Relaxed structures from a DFT study of an ordered monolayer of the phosphonic acid C8H19O3P (R-PO(OH)2 → RPO3H* + ½ H2, R = octyl) on bare Ir(111)

They can include metastable forms, forms that only their symmetry keeps from distorting, and reference structures, such as a clean host or a free molecule. Many lattices were held, and may come from another functional. Learned potentials proposed many of the starting structures, and made any amorphous part.

A slab (8 C, 18 H, 12 Ir, 3 O and 1 P atoms), relaxed in rev-vdW-DF2 with the first 6 atoms held:
42
Lattice="-4.0664 -2.3477 0 0 -4.6954 0 0 0 42" pbc="T T F"
Ir -2.711 -3.13 1
Ir 0 -3.13 1
Ir -1.355 -0.783 1
Ir -1.355 -3.913 3.213
Ir -2.711 -1.565 3.213
Ir 0 -1.565 3.213
Ir -2.706 -4.699 5.421
Ir -4.063 -2.357 5.439
Ir -1.363 -2.343 5.447
Ir -4.065 -5.476 7.579
Ir -2.702 -3.124 7.647
Ir -1.339 -0.789 7.656
O -1.29 -5.362 9.811
O -2.727 -3.21 9.803
H -3.492 -6.481 10.237
O -3.741 -5.511 10.417
P -2.439 -4.579 10.44
C -2.107 -4.235 12.179
H -1.213 -3.591 12.186
H -2.954 -3.62 12.536
H -1.124 -1.408 12.672
H -2.837 -6.058 13.106
C -1.913 -5.45 13.087
C -1.547 -5.014 14.507
H -0.616 -4.413 14.465
H -2.327 -4.322 14.881
H -0.576 -2.145 15.153
C -1.363 -1.453 15.511
H -2.292 -2.055 15.569
H -0.065 -0.35 16.84
C -0.999 -0.942 16.905
H -1.777 -4.926 17.244
H -0.053 -2.754 17.625
H -1.765 -2.62 18.039
C -0.828 -2.035 17.957
H -3.578 -3.256 19.242
C -0.452 -1.483 19.333
H -1.218 -0.753 19.651
H -3.585 -5.639 20.118
C -0.293 -2.56 20.403
H -1.234 -3.117 20.55
H -0.006 -2.129 21.375

A slab (8 C, 18 H, 12 Ir, 3 O and 1 P atoms), relaxed in rev-vdW-DF2 with the first 6 atoms held:
42
Lattice="-4.0664 -2.3477 0 0 -4.6954 0 0 0 42" pbc="T T F"
Ir -2.711 -3.13 1
Ir 0 -3.13 1
Ir -1.355 -0.783 1
Ir -1.355 -3.913 3.213
Ir -2.711 -1.565 3.213
Ir 0 -1.565 3.213
Ir -2.706 -4.699 5.418
Ir -4.064 -2.356 5.436
Ir -1.357 -2.347 5.449
Ir -2.704 -3.124 7.625
Ir -0.007 -3.128 7.601
Ir -1.343 -0.792 7.645
O -2.779 -3.213 9.808
O -1.362 -5.387 9.886
H -3.672 -6.516 10.035
O -3.895 -5.522 9.991
P -2.593 -4.629 10.355
C -2.688 -4.5 12.153
H -3.688 -4.065 12.333
H -1.497 -2.705 12.274
H -2.707 -5.523 12.571
H -0.647 -4.161 12.801
C -1.625 -3.645 12.838
C -2.024 -3.352 14.286
H -3.008 -2.845 14.282
H -0.863 -1.546 14.55
H -2.187 -4.306 14.823
H -0.061 -3.01 15.132
C -1.041 -2.5 15.082
H -2.53 -1.705 16.43
C -1.548 -2.213 16.495
H -0.402 -0.41 16.843
H -1.743 -3.172 17.011
H -3.701 -4.23 17.444
C -0.611 -1.369 17.354
H -2.142 -5.26 18.642
C -1.18 -1.099 18.747
H -4.066 -6.366 19.203
H -1.422 -2.062 19.229
C -0.251 -0.297 19.653
H -3.371 -3.182 19.828
H -0.713 -4.8 20.635

A slab (8 C, 18 H, 12 Ir, 3 O and 1 P atoms), relaxed in rev-vdW-DF2 with the first 6 atoms held:
42
Lattice="-4.0664 -2.3477 0 0 -4.6954 0 0 0 42" pbc="T T F"
Ir -2.711 -3.13 1
Ir 0 -3.13 1
Ir -1.355 -0.783 1
Ir -1.355 -3.913 3.213
Ir -2.711 -1.565 3.213
Ir 0 -1.565 3.213
Ir -2.714 -4.693 5.443
Ir -1.35 -2.353 5.428
Ir -4.054 -2.349 5.434
Ir -4.061 -5.486 7.647
Ir -1.349 -0.79 7.579
Ir -2.711 -3.134 7.652
O -0.051 -3.196 9.812
O -2.634 -3.028 9.798
H -2.509 -5.489 10.24
O -1.542 -5.222 10.416
P -1.385 -3.63 10.438
C -1.294 -3.156 12.176
H -1.181 -2.06 12.17
H -0.354 -3.578 12.576
H -3.422 -3.234 12.565
C -2.485 -3.575 13.04
H -2.545 -4.679 13.085
H -2.305 -1.897 14.385
C -2.364 -3.001 14.452
H -1.399 -3.322 14.891
H -0.397 -0.703 14.992
C -3.492 -3.381 15.408
H -3.554 -4.484 15.488
H -3.239 -6.37 16.709
C -3.291 -2.777 16.797
H -2.302 -3.09 17.185
H -1.292 -5.181 17.455
C -0.296 -0.799 17.822
H -0.344 -1.901 17.922
H -0.018 -3.768 19.087
C -0.032 -0.174 19.192
H -3.082 -2.802 19.525
H -2.069 -4.964 19.972
C -1.048 -5.265 20.261
H -1.058 -1.662 20.417
H -0.818 -4.792 21.228

A slab (16 C, 36 H, 28 Ir, 6 O and 2 P atoms), relaxed in rev-vdW-DF2 with the first 14 atoms held:
88
Lattice="-9.4882 -2.3477 0 0 -4.6954 0 0 0 42" pbc="T T F"
Ir -6.777 -5.478 1
Ir -4.066 -5.478 1
Ir -8.133 -3.13 1
Ir -5.422 -3.13 1
Ir -2.711 -3.13 1
Ir 0 -3.13 1
Ir -1.355 -0.783 1
Ir -8.133 -6.261 3.213
Ir -6.777 -3.913 3.213
Ir -4.066 -3.913 3.213
Ir -1.355 -3.913 3.213
Ir -5.422 -1.565 3.213
Ir -2.711 -1.565 3.213
Ir 0 -1.565 3.213
Ir -9.473 -7.037 5.446
Ir -8.133 -4.696 5.434
Ir -2.718 -4.698 5.406
Ir -6.777 -2.352 5.449
Ir -4.076 -2.347 5.431
Ir -1.351 -2.348 5.404
Ir -5.413 -4.688 5.464
Ir -6.778 -5.471 7.59
Ir -2.697 -3.134 7.576
Ir -0.038 -3.131 7.643
Ir -1.38 -0.777 7.568
Ir -4.048 -5.474 7.665
Ir -8.143 -3.125 7.66
Ir -5.43 -3.125 7.678
O -3.867 -5.592 9.845
O -8.21 -3.21 9.823
O -0.246 -2.971 9.754
O -5.462 -2.946 9.823
H -7.554 -6.454 10.342
H -3.288 -4.162 10.333
P -8.622 -4.551 10.467
P -4.293 -2.23 10.505
O -7.342 -5.498 10.608
O -3.038 -3.208 10.582
H -0.566 -1.146 12.01
H -5.619 -5.879 12.143
C -9.181 -4.161 12.136
C -4.731 -1.834 12.212
H -3.235 -4.969 12.443
H -7.719 -2.602 12.488
H -0.061 -2.752 12.589
H -5.043 -2.776 12.699
C -8.104 -3.501 13.002
C -3.611 -1.146 13.006
H -7.243 -4.188 13.109
H -2.755 -1.836 13.121
H -4.993 -4.74 14.253
H -0.014 -0.096 14.269
C -4.09 -5.371 14.382
C -8.616 -3.098 14.385
H -2.706 -3.716 14.539
H -7.214 -6.172 14.651
H -8.968 -3.996 14.933
H -4.416 -1.546 14.984
C -3.034 -4.58 15.153
C -7.556 -2.37 15.21
H -2.134 -5.209 15.297
H -6.663 -3.02 15.316
H -4.434 -3.463 16.367
H -8.932 -5.993 16.485
C -3.525 -4.081 16.512
C -8.039 -6.638 16.595
H -2.161 -2.405 16.669
H -6.644 -5.001 16.828
H -3.845 -4.945 17.125
H -8.373 -2.835 17.161
C -2.483 -3.271 17.283
C -6.975 -5.891 17.398
H -1.578 -3.889 17.433
H -6.077 -1.837 17.504
H -3.888 -2.152 18.483
C -2.984 -2.771 18.638
H -8.348 -4.816 18.668
C -7.451 -5.452 18.783
H -1.579 -1.109 18.813
H -6.045 -3.802 19.017
H -3.31 -3.635 19.246
H -7.778 -6.341 19.355
C -1.935 -1.969 19.407
C -6.382 -4.694 19.57
H -1.059 -2.594 19.645
H -5.496 -5.327 19.748
H -2.335 -1.579 20.356
H -6.757 -4.361 20.55

A slab (16 C, 36 H, 28 Ir, 6 O and 2 P atoms), relaxed in rev-vdW-DF2 with the first 14 atoms held:
88
Lattice="-9.4882 -2.3477 0 0 -4.6954 0 0 0 42" pbc="T T F"
Ir -6.777 -5.478 1
Ir -4.066 -5.478 1
Ir -8.133 -3.13 1
Ir -5.422 -3.13 1
Ir -2.711 -3.13 1
Ir 0 -3.13 1
Ir -1.355 -0.783 1
Ir -8.133 -6.261 3.213
Ir -6.777 -3.913 3.213
Ir -4.066 -3.913 3.213
Ir -1.355 -3.913 3.213
Ir -5.422 -1.565 3.213
Ir -2.711 -1.565 3.213
Ir 0 -1.565 3.213
Ir -8.132 -4.699 5.443
Ir -5.43 -4.695 5.427
Ir -2.706 -4.696 5.413
Ir -0.005 -4.687 5.45
Ir -4.07 -2.354 5.419
Ir -1.349 -2.347 5.429
Ir -6.771 -2.34 5.45
Ir -4.057 -5.482 7.57
Ir -8.132 -3.121 7.585
Ir -2.736 -3.131 7.597
Ir -1.364 -0.775 7.631
Ir -9.47 -5.48 7.666
Ir -6.787 -5.478 7.673
Ir -5.413 -3.128 7.652
O -6.82 -5.336 9.842
O -5.308 -3.232 9.826
O -1.508 -0.87 9.797
O -0.003 -2.983 9.862
H -2.275 -4.19 10.094
O -2.537 -3.2 10.081
H -4.63 -1.816 10.258
P -1.244 -2.272 10.375
O -4.361 -5.551 10.471
P -5.649 -4.592 10.469
H -9.461 -2.654 12.039
C -5.94 -4.223 12.214
H -6.762 -3.487 12.239
C -1.265 -2.053 12.161
H -4.338 -2.772 12.363
H -2.252 -1.592 12.357
H -1.276 -3.046 12.644
H -6.297 -5.147 12.707
H -8.69 -4.099 12.7
C -0.14 -1.172 12.709
H -3.878 -4.398 12.879
C -4.698 -3.657 12.919
H -8.626 -6.009 14.081
H -1.396 -4.817 14.12
C -0.446 -0.693 14.128
C -4.974 -3.258 14.369
H -5.839 -2.568 14.391
H -3.51 -1.672 14.463
C -8.831 -6.877 14.74
H -7.894 -2.768 14.77
H -0.633 -1.567 14.781
H -5.278 -4.15 14.954
H -2.906 -3.236 15.029
C -3.791 -2.569 15.05
C -9.164 -6.388 16.148
H -7.844 -4.668 16.13
H -0.617 -3.458 16.121
C -4.089 -2.152 16.49
H -5.001 -1.523 16.499
H -2.715 -5.177 16.556
H -7.125 -6.131 16.814
C -8.061 -5.54 16.78
H -9.37 -2.565 16.797
H -4.333 -3.05 17.092
H -2.035 -1.996 17.161
C -2.954 -1.379 17.161
H -9.332 -4.457 18.146
C -8.401 -5.051 18.188
H -7.019 -3.36 18.178
H -4.203 -5.036 18.58
C -3.28 -0.95 18.592
H -1.911 -3.947 18.674
H -8.626 -5.921 18.832
C -7.285 -4.219 18.818
H -6.375 -4.825 18.954
H -3.515 -1.846 19.197
C -2.157 -4.851 19.257
H -1.236 -0.757 19.338
H -7.575 -3.827 19.805
H -2.433 -4.53 20.274

A slab (16 C, 36 H, 28 Ir, 6 O and 2 P atoms), relaxed in rev-vdW-DF2 with the first 14 atoms held:
88
Lattice="-9.4882 -2.3477 0 0 -4.6954 0 0 0 42" pbc="T T F"
Ir -6.777 -5.478 1
Ir -4.066 -5.478 1
Ir -8.133 -3.13 1
Ir -5.422 -3.13 1
Ir -2.711 -3.13 1
Ir 0 -3.13 1
Ir -1.355 -0.783 1
Ir -8.133 -6.261 3.213
Ir -6.777 -3.913 3.213
Ir -4.066 -3.913 3.213
Ir -1.355 -3.913 3.213
Ir -5.422 -1.565 3.213
Ir -2.711 -1.565 3.213
Ir 0 -1.565 3.213
Ir -8.122 -4.699 5.413
Ir -2.714 -4.689 5.431
Ir -6.773 -2.347 5.427
Ir -1.367 -2.337 5.432
Ir -0.002 -0.005 5.412
Ir -5.427 -4.697 5.456
Ir -4.072 -2.35 5.456
Ir -9.475 -5.476 7.565
Ir -4.067 -5.48 7.609
Ir -8.154 -3.147 7.594
Ir -2.697 -3.104 7.631
Ir -1.326 -0.783 7.645
Ir -6.799 -5.484 7.659
Ir -5.423 -3.135 7.655
O -2.601 -3.039 9.747
O -6.85 -5.633 9.848
O -5.585 -3.181 9.894
O -1.306 -0.595 9.895
O -3.882 -5.212 10.125
H -4.649 -4.54 10.127
O -8.112 -3.193 10.106
H -9.038 -2.81 10.174
P -2.486 -4.429 10.364
P -6.766 -2.349 10.412
H -1.139 -2.406 11.859
C -2.362 -4.176 12.139
C -6.712 -2.245 12.221
H -5.527 -5.136 12.29
H -0.232 -3.835 12.362
H -3.309 -3.692 12.439
H -7.678 -6.49 12.518
C -1.176 -3.286 12.529
H -2.325 -5.156 12.645
H -6.714 -3.278 12.615
H -4.594 -1.905 12.571
C -5.559 -1.419 12.803
H -0.104 -1.037 13.781
C -1.278 -2.847 13.986
H -2.251 -2.336 14.134
C -5.707 -5.892 14.312
H -8.671 -4.783 14.342
H -4.527 -4.079 14.339
C -0.157 -1.92 14.447
H -6.684 -5.411 14.508
H -1.313 -3.736 14.644
H -3.623 -5.526 14.792
H -5.744 -2.171 14.837
C -4.602 -5.022 14.914
H -8.646 -6.707 15.766
C -0.35 -1.469 15.894
H -1.328 -0.956 15.979
C -4.819 -4.686 16.39
H -7.765 -3.418 16.365
C -8.741 -2.898 16.423
H -3.602 -2.894 16.37
H -5.791 -4.169 16.503
H -0.427 -2.36 16.546
H -2.747 -4.338 16.915
H -4.906 -5.621 16.976
C -3.717 -3.809 16.985
H -7.735 -5.358 17.773
H -0.474 -4.255 17.895
C -8.995 -2.442 17.86
C -7.89 -6.241 18.413
C -3.972 -3.411 18.439
H -2.687 -1.645 18.417
H -9.118 -3.329 18.508
H -4.932 -2.867 18.499
H -6.932 -2.088 18.46
C -2.858 -2.547 19.029
H -4.102 -4.322 19.051
H -1.906 -3.101 19.072
H -8.121 -5.886 19.43
H -3.096 -2.219 20.053

A slab (8 C, 18 H, 16 Ir, 3 O and 1 P atoms), relaxed in rev-vdW-DF2 with the first 8 atoms held:
46
Lattice="-5.4218 0 0 0 -4.6954 0 0 0 42" pbc="T T F"
Ir -2.711 -3.13 1
Ir 0 -3.13 1
Ir -4.066 -0.783 1
Ir -1.355 -0.783 1
Ir -4.066 -3.913 3.213
Ir -1.355 -3.913 3.213
Ir -2.711 -1.565 3.213
Ir 0 -1.565 3.213
Ir -2.705 -4.695 5.42
Ir -4.072 -2.347 5.416
Ir -1.349 -2.341 5.438
Ir -0.012 -4.685 5.456
Ir -2.722 -3.136 7.587
Ir -4.05 -0.778 7.583
Ir -5.396 -3.127 7.655
Ir -1.369 -0.778 7.659
O -5.25 -2.927 9.782
O -1.445 -0.885 9.837
H -2 -4.144 10.385
P -0.98 -2.21 10.492
O -2.231 -3.187 10.634
H -4.808 -4.692 11.58
H -3.79 -1.397 11.912
C -0.482 -1.789 12.167
C -4.688 -0.857 12.264
H -1.369 -1.32 12.63
H -0.31 -2.733 12.714
H -3.423 -3.246 13.249
H -2.388 -4.609 13.648
C -4.506 -0.374 13.706
C -3.336 -4.112 13.931
H -0.019 -4.572 14.033
H -4.396 -1.248 14.376
H -2.092 -1.846 14.993
C -3.246 -3.639 15.383
H -1.118 -3.251 15.426
H -4.184 -3.116 15.65
C -2.059 -2.721 15.67
H -3.196 -4.519 16.052
H -0.756 -0.483 16.725
C -2 -2.235 17.12
H -5.269 -1.914 17.257
H -2.927 -1.679 17.354
C -0.784 -1.352 17.403
H -1.991 -3.109 17.797
H -0.787 -0.973 18.437

A slab (8 C, 18 H, 16 Ir, 3 O and 1 P atoms), relaxed in rev-vdW-DF2 with the first 8 atoms held:
46
Lattice="-5.4218 0 0 0 -4.6954 0 0 0 42" pbc="T T F"
Ir -2.711 -3.13 1
Ir 0 -3.13 1
Ir -4.066 -0.783 1
Ir -1.355 -0.783 1
Ir -4.066 -3.913 3.213
Ir -1.355 -3.913 3.213
Ir -2.711 -1.565 3.213
Ir 0 -1.565 3.213
Ir -2.703 -4.69 5.438
Ir -0.005 -4.693 5.413
Ir -4.061 -2.348 5.42
Ir -1.368 -2.337 5.46
Ir -5.404 -3.124 7.583
Ir -4.074 -0.788 7.583
Ir -2.728 -3.128 7.668
Ir -1.33 -0.777 7.65
O -2.822 -3.262 9.847
O -1.12 -0.546 9.757
P -2.209 -4.504 10.548
H -3.199 -1.768 10.527
O -3.346 -0.854 10.94
H -0.844 -3.038 11.739
C -1.486 -3.876 12.071
H -5.395 -0.718 12.172
H -2.298 -3.438 12.681
C -0.659 -0.199 12.863
H -1.322 -0.963 13.307
H -4.653 -3.405 13.492
C -5.256 -4.211 13.955
H -3.675 -0.986 13.967
H -0.508 -3.707 14.676
C -4.325 -0.47 14.702
H -2.874 -3.656 15.238
H -4.92 -1.263 15.194
C -3.458 -4.452 15.74
H -1.839 -1.196 15.777
H -4.112 -3.931 16.466
C -2.503 -0.678 16.498
H -1.096 -3.82 17.019
H -3.078 -1.476 17.005
C -1.652 -4.629 17.528
H -5.412 -1.346 17.577
H -2.322 -4.125 18.251
C -0.676 -0.84 18.277
H -1.211 -1.622 18.84
H -0.061 -0.271 18.993

A slab (8 C, 18 H, 16 Ir, 3 O and 1 P atoms), relaxed in rev-vdW-DF2 with the first 8 atoms held:
46
Lattice="-5.4218 0 0 0 -4.6954 0 0 0 42" pbc="T T F"
Ir -2.711 -3.13 1
Ir 0 -3.13 1
Ir -4.066 -0.783 1
Ir -1.355 -0.783 1
Ir -4.066 -3.913 3.213
Ir -1.355 -3.913 3.213
Ir -2.711 -1.565 3.213
Ir 0 -1.565 3.213
Ir -2.705 -4.695 5.416
Ir -0.007 -4.692 5.436
Ir -4.072 -2.347 5.418
Ir -1.343 -2.338 5.457
Ir -2.726 -3.126 7.581
Ir -4.055 -0.788 7.585
Ir -5.409 -3.128 7.651
Ir -1.384 -0.779 7.661
O -5.308 -3.244 9.815
O -1.529 -0.566 9.813
H -4.781 -1.818 10.318
P -0.344 -4.565 10.484
O -4.526 -0.865 10.573
H -1.476 -3.281 12.125
C -0.729 -4.095 12.186
H -4.295 -2.969 12.25
H -1.211 -0.254 12.694
C -4.874 -3.638 12.913
H -4.228 -4.517 13.088
H -0.359 -2.034 14.054
H -3.259 -1.812 14.065
C -5.112 -2.9 14.23
C -3.791 -2.415 14.829
H -0.22 -3.554 14.95
H -3.139 -3.289 15.027
H -4.575 -0.712 15.912
H -2.06 -0.524 15.858
C -3.926 -1.588 16.106
C -2.574 -1.116 16.642
H -1.927 -1.995 16.825
H -4.445 -2.183 16.883
H -3.305 -4.096 17.738
H -0.764 -3.937 17.664
C -2.664 -0.284 17.921
C -1.294 -4.531 18.429
H -3.177 -0.873 18.704
H -0.657 -0.703 18.669
H -1.376 -3.912 19.336

A slab (8 C, 18 H, 16 Ir, 3 O and 1 P atoms), relaxed in rev-vdW-DF2 with the first 8 atoms held:
46
Lattice="2.7109 4.6954 0 -2.7109 4.6954 0 0 0 42" pbc="T T F"
Ir 0 1.565 1
Ir -1.355 3.913 1
Ir 1.355 3.913 1
Ir 0 6.261 1
Ir 0 3.13 3.213
Ir -1.355 5.478 3.213
Ir 1.356 5.478 3.213
Ir 0 7.826 3.213
Ir 1.347 2.343 5.429
Ir -1.349 2.352 5.436
Ir -2.703 4.7 5.449
Ir -0.006 4.69 5.426
Ir 1.362 3.916 7.594
Ir -0.004 6.259 7.587
Ir 0.008 1.568 7.677
Ir -1.345 3.921 7.669
O -0.015 1.631 9.8
O -1.252 3.906 9.774
H -0.237 6.297 10.211
P -0.977 2.591 10.528
O 0.366 6.561 10.953
H 0.8 3.278 11.868
C -0.244 3.004 12.113
H -1.126 4.978 12.145
H -0.201 2.085 12.723
C -0.932 4.158 12.855
H -1.914 3.828 13.242
H 0.964 4.855 13.603
H -0.632 6.747 13.842
C -0.056 4.675 13.997
C -0.565 5.97 14.627
H 0.049 3.894 14.773
H -1.595 5.825 15.008
H 1.373 6.564 15.375
H -0.132 8.569 15.574
C 0.337 6.464 15.758
C -0.099 7.796 16.366
H 0.383 5.696 16.553
H 1.576 3.012 16.746
H -0.86 3.648 17.116
H 0.369 1.004 17.322
C -1.897 3.572 17.497
C -2.325 4.912 18.092
H 0.838 7.496 18.288
H 2.083 4.849 18.519
H -1.644 5.239 18.892
